Relaxed structures: amorphous La49Ti23Zr16Hf12 oxide

A learned potential made each cell by melting and quenching, and DFT then relaxed it at 0 K.

A cell of the glass, with its volume free (Hf4La18O63Ti8Zr6), relaxed in r2SCAN+rVV10:
99
Lattice="11.1268 0 0 0 11.1268 0 0 0 11.1268" pbc="T T T"
La 3.868 6.224 0.035
O 8.431 5.795 0.091
La 1.847 9.086 0.162
O 3.227 3.977 0.357
O 2.816 0.03 0.615
O 9.391 2.552 0.627
Ti 9.504 4.432 0.675
Hf 7.399 1.455 0.784
O 10.976 7.88 0.92
O 6.839 10.645 0.939
O 1.151 2.526 1.121
O 3.834 8.342 1.121
O 5.446 2.032 1.31
La 9.289 9.691 1.399
Ti 6.866 6.207 1.546
O 7.323 7.999 1.745
Ti 2.139 3.941 1.962
O 5.119 5.767 2.015
O 2.036 5.854 1.985
O 7.682 4.526 2.071
La 4.722 10.832 2.142
O 10.191 4.78 2.426
Zr 0.109 6.639 2.416
O 8.345 1.198 2.521
O 0.274 10.795 2.651
La 10.647 2.028 2.827
O 3.502 3.454 2.989
La 5.834 3.416 3.304
O 9.554 7.212 3.429
O 1.128 3.621 3.562
La 3.655 7.357 3.636
O 1.144 8.042 3.573
O 3.188 9.835 3.571
O 6.983 6.355 3.664
Ti 7.31 8.263 3.735
O 8.528 9.707 3.674
Ti 1.419 9.913 3.76
O 5.415 1.133 3.91
O 5.652 8.907 3.922
Zr 8.698 5.226 3.988
O 7.989 3.454 4.649
Ti 2.532 3.45 4.782
La 8.176 0.66 4.865
O 2.46 1.567 4.994
O 2.672 5.425 4.995
O 10.27 1.896 5.1
O 10.54 5.398 5.229
O 4.483 3.355 5.382
O 0.941 10.18 5.429
La 10.211 8.576 5.475
Zr 4.404 1.232 5.715
O 7.63 8.294 5.676
O 8.034 5.765 5.97
O 3.953 7.582 6.223
O 6.31 0.45 6.261
Hf 1.07 5.576 6.308
O 9.645 10.618 6.411
O 1.56 3.54 6.505
La 0.559 1.069 6.553
La 5.599 9.229 6.587
O 1.05 7.598 6.752
O 3.635 10.72 6.753
La 9.195 4.018 7.023
La 4.848 5.061 6.999
Ti 7.872 7.07 7.194
O 4.451 1.87 7.682
O 9.468 8.049 7.667
O 6.859 3.894 7.826
Zr 2.703 7.83 7.844
O 2.786 5.763 7.874
O 6.163 7.048 7.861
O 9.171 1.746 7.964
O 0.005 5.174 8.045
La 6.72 1.466 8.315
O 7.035 10.006 8.434
O 8.42 5.92 8.565
Zr 3.601 0.15 8.735
La 9.349 10.225 8.694
O 4.082 9.153 8.904
O 1.682 10.776 9.095
La 1.623 4.144 9.322
O 0.252 2.207 9.381
O 4.852 4.474 9.5
O 9.019 3.857 9.637
Hf 7.021 4.87 9.642
O 2.862 2.02 9.74
La 10.208 6.857 9.721
Ti 9.583 2.182 9.771
O 1.884 7.372 9.754
O 5.171 0.724 10.011
O 8.325 0.793 10.21
O 8.722 8.747 10.397
La 6.357 8.966 10.361
O 6.721 3.033 10.537
Hf 4.616 2.697 10.637
Zr 1.304 1.032 10.847
O 6.142 6.481 10.81
O 10.894 10.878 10.996
O 11.084 5.017 11.089

A cell of the glass, with its volume free (Hf4La18O65Ti9Zr6), relaxed in r2SCAN+rVV10:
102
Lattice="11.3253 0 0 0 11.3253 0 0 0 11.3253" pbc="T T T"
La 5.925 8.043 0.112
O 1.192 6.909 0.202
O 8.712 2.867 0.329
O 11.072 9.385 0.346
O 5.745 2.408 0.52
La 2.006 9.264 0.649
O 2.771 4.061 0.747
Ti 7.492 1.643 0.777
Hf 4.81 4.26 0.812
O 4.508 6.24 0.809
O 3.482 0.09 0.954
O 9.55 5.817 1.034
O 6.18 10.252 1.008
O 8.327 8.856 1.181
La 2.059 1.945 1.302
O 6.91 4.864 1.287
O 8.746 0.325 1.535
O 4.191 8.954 1.99
La 0.415 5.839 2.084
Ti 4.647 10.701 2.116
Ti 7.635 10.185 2.254
La 8.22 7.001 2.593
O 1.595 8.057 2.691
O 7.669 2.458 2.787
O 6.275 0.337 2.934
O 0.767 0.354 2.925
O 0.051 3.622 2.91
O 4.74 3.964 2.877
La 3.685 6.769 2.961
La 10.028 1.713 3.111
Zr 6.803 4.245 3.288
O 6.13 6.328 3.461
O 10.319 7.061 3.526
O 6.982 9.05 3.59
O 2.469 2.633 3.656
O 3.542 11.107 3.718
O 1.925 5.356 3.897
La 0.092 9.286 3.893
O 9.041 10.385 3.936
Ti 6.996 1.367 4.317
O 8.246 4.843 4.528
Zr 1.901 0.818 4.627
Ti 0.953 3.869 4.564
Zr 4.039 3.385 4.819
O 6.117 2.882 4.903
O 4.183 7.775 5.009
O 8.637 1.629 5.098
O 0.248 2.071 5.073
O 8.08 7.368 5.164
O 4.58 5.271 5.31
Ti 8.139 9.347 5.256
Hf 6.001 6.881 5.408
O 6.273 0.058 5.501
Hf 10.105 6.681 5.518
La 4.279 9.975 5.607
O 0.652 7.581 5.721
O 1.062 10.615 5.679
O 11.285 4.941 5.781
O 3.418 1.58 5.948
O 9.865 8.763 5.913
O 2.383 3.91 5.973
O 6.341 8.778 6.292
La 2.518 6.329 6.38
La 7.922 3.822 6.769
La 10.301 1.02 6.857
O 8.319 10.377 6.979
O 6.548 5.865 7.128
O 9.417 6.012 7.333
O 2.999 8.736 7.31
Ti 6.753 11.277 7.25
O 9.956 3.154 7.602
O 4.763 3.441 7.582
O 1.156 1.535 7.701
O 7.227 1.577 7.708
Hf 2.717 2.724 7.666
La 0.449 9.038 7.668
Zr 11.001 4.845 8.13
O 5.065 11.018 8.066
La 7.82 7.834 8.176
O 4.106 6.242 8.283
Ti 5.378 4.944 8.431
O 1.667 4.289 8.462
O 0.652 6.793 8.574
O 11.064 11.143 8.752
Zr 4.019 9.312 8.891
O 7.099 4.144 9.192
O 9.628 8.897 9.155
O 5.968 8.767 9.289
Ti 1.393 0.629 9.389
O 3.053 1.736 9.442
La 5.545 1.895 9.541
O 2.239 10.323 9.463
O 10.106 4.934 9.895
O 4.686 4.347 10.09
La 2.644 5.857 10.161
O 7.755 6.711 10.35
O 7.438 0.769 10.517
O 3.592 8.231 10.496
La 10.357 7.348 10.643
La 9.709 10.857 10.674
Zr 8.307 4.754 10.884
O 0.632 1.008 10.999

A cell of the glass, with its volume free (Hf5La18O65Ti8Zr6), relaxed in r2SCAN+rVV10:
102
Lattice="11.2165 0 0 0 11.2165 0 0 0 11.2165" pbc="T T T"
Ti 3.271 8.071 0.42
O 8.304 10.638 0.407
O 2.749 0.619 0.455
O 10.826 0.773 0.573
O 10.749 8.721 0.592
O 6.957 4.673 0.688
O 2.103 6.718 1.053
Zr 6.577 9.841 1.06
La 1.215 2.266 1.338
O 8.149 2.146 1.39
O 7.486 7.92 1.374
O 4.7 8.817 1.447
O 2.05 9.237 1.443
La 5.844 2.514 1.47
O 3.891 4.686 1.71
O 0.919 4.499 1.923
La 5.679 6.363 1.92
Hf 0.567 7.842 1.973
La 9.422 4.372 2.192
O 5.772 0.131 2.315
La 9.381 0.434 2.591
La 3.414 10.771 2.719
O 3.539 1.982 2.817
O 10.54 2.465 2.844
O 10.165 6.803 2.812
Hf 2.444 5.293 2.939
O 7.722 9.798 3.08
O 7.702 5.725 3.181
O 1.254 0.389 3.407
Hf 8.335 7.718 3.377
O 11.108 9.152 3.452
O 5.628 3.522 3.676
O 1.58 7.086 3.673
O 4.039 6.465 3.934
Hf 6.475 10.984 4.254
O 7.762 1.216 4.433
Ti 4.216 2.693 4.396
O 2.583 3.891 4.42
O 6.578 7.586 4.435
Ti 0.63 10.275 4.641
La 0.615 2.349 4.743
O 2.499 9.561 4.793
O 4.989 9.573 4.806
O 0.014 5.028 4.884
O 4.793 0.962 4.983
Zr 11.12 7.179 5.049
Ti 3.169 7.749 5.02
O 10.447 0.127 5.143
O 9.262 7.979 5.149
La 6.357 5.199 5.256
O 9.785 2.873 5.684
O 8.564 5.341 5.903
Ti 6.114 8.558 5.942
O 7.266 10.052 5.946
O 1.924 6.921 6.138
O 4.4 3.488 6.224
O 0.339 9.03 6.185
Ti 10.155 4.521 6.303
O 1.758 1.11 6.401
O 4.287 7.726 6.474
La 8.14 1.754 6.677
La 3.666 10.928 6.66
O 6.787 3.455 6.936
La 2.596 4.757 6.897
O 10.634 6.441 6.986
O 6.666 6.929 6.972
La 9.613 10.027 7.088
O 0.527 3.687 7.422
Zr 8.579 6.451 7.709
O 5.403 9.581 7.829
Zr 1.128 1.799 8.249
Zr 5.257 3.185 8.22
O 9.337 4.408 8.195
O 8.545 8.354 8.166
O 5.173 0.982 8.309
O 10.446 1.168 8.371
La 0.926 7.753 8.367
O 3.105 2.712 8.549
O 7.866 0.068 8.639
O 4.533 5.055 8.582
O 2.286 0.185 8.943
La 5.303 7.356 8.904
O 1.6 5.58 9.041
O 10.818 9.468 9.103
Ti 6.266 10.614 9.104
Hf 10.977 4.629 9.361
O 7.458 6.141 9.495
O 7.08 3.029 9.585
O 10.325 6.535 9.606
Zr 3.82 1.103 10.038
O 2.779 8.588 9.978
O 0.873 3.038 10.169
O 6.525 9.072 10.201
Ti 7.79 4.518 10.321
La 8.998 1.386 10.426
La 8.94 8.318 10.486
La 3.121 4.746 10.644
O 4.558 2.859 10.664
O 5.499 0.095 10.755
La 0.933 10.359 10.789
O 9.543 4.112 10.895
O 4.483 6.697 11.038

A cell of the glass, with its volume free (Hf5La18O63Ti8Zr5), relaxed in r2SCAN+rVV10:
99
Lattice="11.3575 0 0 0 11.3575 0 0 0 11.3575" pbc="T T T"
O 4.996 10.294 0.056
O 6.988 3.537 0.346
O 4.027 4.648 0.34
O 4.101 1.872 0.358
Hf 2.432 3.065 0.634
Ti 7.893 5.084 0.594
La 6.403 8.126 0.601
O 8.608 9.168 0.555
La 7.265 0.041 0.656
O 1.052 4.612 0.99
Zr 3.646 11.356 1.191
O 9.866 2.685 1.444
La 11.335 0.468 1.48
Ti 10.665 4.402 1.493
O 6.755 5.937 1.716
La 10.383 8.074 1.702
O 9.361 5.739 1.832
O 2.072 1.424 1.982
O 5.505 0.824 2.078
O 4.618 7.572 2.065
La 2.733 6.172 2.177
La 5.455 3.297 2.331
O 3.161 3.691 2.501
O 0.167 9.801 2.454
O 6.371 9.817 2.576
O 3.397 10.292 2.909
O 0.583 6.898 2.988
O 7.96 0.827 3.153
Zr 9.253 2.508 3.447
O 7.557 3.692 3.446
O 10.882 4.127 3.367
Ti 6.291 0.152 3.635
Hf 4.712 8.834 3.556
O 10.844 1.273 3.779
La 1.549 2.59 4.06
La 7.356 5.984 4.122
O 5.21 4.766 4.428
O 2.122 5.097 4.378
O 5.438 1.589 4.488
La 1.35 9.919 4.498
O 3.175 7.92 4.564
Zr 0.209 5.922 4.688
O 6.064 7.834 4.781
O 5.46 10.342 4.998
O 9.623 6.323 5.214
O 1.829 0.698 5.278
Ti 3.642 4.743 5.341
O 9.214 2.958 5.435
O 10.75 10.116 5.816
La 6.806 2.772 5.923
O 3.199 3.126 6.027
O 0.817 7.45 5.965
O 0.075 4.43 6.231
Ti 5.998 8.994 6.336
La 3.92 0.541 6.364
O 7.925 0.685 6.421
O 7.416 5.014 6.37
La 10.308 0.892 6.485
Hf 2.786 7.783 6.6
O 2.893 9.748 6.554
Hf 9.436 4.599 6.737
O 3.288 5.75 6.78
La 10.001 8.326 6.906
O 7.598 8.506 6.966
O 4.849 7.902 7.282
O 5.619 10.391 7.655
O 5.819 1.775 7.771
La 1.706 4.093 7.927
O 9.139 6.168 8.046
O 9.182 3.2 8.095
Zr 7.199 0.197 8.228
La 6.705 6.497 8.274
O 0.41 1.654 8.362
O 9.322 11.089 8.521
O 2.061 8.147 8.646
O 3.377 0.406 8.668
O 0.276 5.758 8.984
O 5.326 4.912 9.215
O 2.721 5.604 9.34
O 9.851 8.409 9.308
La 4 9.578 9.325
Hf 1.81 1.1 9.656
O 2.722 2.895 9.771
O 7.323 9.975 9.804
La 5.319 2.71 9.865
Zr 9.936 6.334 9.909
Ti 1.534 6.964 9.933
O 7.333 1.33 9.991
Ti 9.115 9.93 10.025
La 9.728 2.254 10.074
O 5.223 7.444 10.068
Ti 4.169 5.886 10.362
O 7.859 6.368 10.59
O 9.745 4.557 11.005
O 9.686 0.052 11.149
O 0.009 7.244 11.114
O 2.179 10.99 11.093
O 0.716 2.075 11.154
O 2.8 7.154 11.251

A cell of the glass, with its volume free (Hf4La18O65Ti9Zr6), relaxed in r2SCAN+rVV10:
102
Lattice="11.3455 0 0 0 11.3455 0 0 0 11.3455" pbc="T T T"
O 4.124 0.925 0.145
O 10.651 5.184 0.107
O 4.788 4.508 0.293
La 8.736 8.81 0.272
O 9.116 2.543 0.381
O 6.576 10.147 0.48
O 4.645 7.646 0.595
O 10.964 8.361 0.725
O 8.375 5.741 0.916
O 2.291 9.457 0.859
O 1.755 6.565 1.256
Ti 5.72 8.874 1.42
Zr 9.626 4.152 1.687
La 7.935 0.891 1.805
O 0.181 3.331 1.895
La 6.211 5.553 1.855
O 1.044 0.638 1.982
La 2.427 4.325 1.962
La 3.322 0.322 2.097
Hf 3.035 7.857 2.097
O 7.06 7.925 2.075
O 9.022 10.049 2.342
La 0.028 9.821 2.532
O 7.69 3.831 2.604
O 4.581 9.455 2.717
O 3.914 2.722 2.762
O 3.978 6.291 2.99
O 9.416 1.714 3.468
O 9.802 5.106 3.461
O 6.378 1.022 3.616
O 2.045 8.699 3.624
La 0.274 1.91 3.982
O 10.595 8.118 3.959
O 6.947 5.997 4.133
La 8.374 8.551 4.235
Zr 5.032 2.298 4.379
O 1.472 3.984 4.443
Ti 8.078 4.646 4.366
O 3.858 0.616 4.611
O 0.646 10.967 4.787
La 5.54 10.318 5.028
La 11.067 6.299 5.07
O 6.881 3.376 5.166
O 7.838 10.539 5.264
La 4.659 6.559 5.362
Zr 1.81 9.556 5.523
La 8.359 1.345 5.594
O 4.276 4.084 5.589
O 6.354 8.161 5.673
O 9.112 4.997 5.899
O 2.289 6.052 5.883
O 3.739 8.82 5.923
Ti 2.449 4.02 5.959
O 10.602 2.082 6.195
O 5.367 1.805 6.471
O 2.488 2.18 6.535
O 9.319 7.999 6.537
O 0.851 8.312 6.762
O 2.491 10.787 7.103
Ti 3.838 0.936 7.162
Zr 6.111 3.632 7.245
O 5.023 10.723 7.348
O 5.911 5.648 7.374
O 7.945 2.84 7.562
O 1.51 4.444 7.574
La 0.622 0.861 7.715
La 10.217 3.918 7.674
O 10.99 6.294 7.693
La 7.329 7.603 7.678
Zr 1.658 6.538 7.795
Ti 4.01 9.135 7.845
O 10.561 10.414 7.985
O 3.514 7.295 8.098
Hf 10.452 8.37 8.111
O 5.543 8.665 8.761
O 4.067 1.426 8.868
O 7.547 0.445 8.965
O 3.798 4.049 9
O 9.856 1.509 9.125
O 8.686 9.187 9.112
O 0.698 2.743 9.226
O 6.17 3.448 9.299
Ti 9.221 11.045 9.251
Ti 2.056 3.943 9.503
O 8.843 4.285 9.544
O 0.932 8.239 9.523
O 3.343 9.797 9.504
La 4.862 6.164 9.738
Zr 7.946 2.388 9.781
O 1.77 5.757 9.85
O 9.912 7.141 9.887
La 5.524 11.007 9.865
O 7.182 6.596 10.044
O 0.987 11.213 10.125
Ti 1.803 9.692 10.418
Ti 8.785 5.793 10.486
Hf 4.633 2.74 10.614
O 6.504 1.788 11.126
Hf 0.37 6.805 11.082
O 9.448 11.026 11.059
O 2.458 3.166 11.165
La 0.068 1.734 11.31
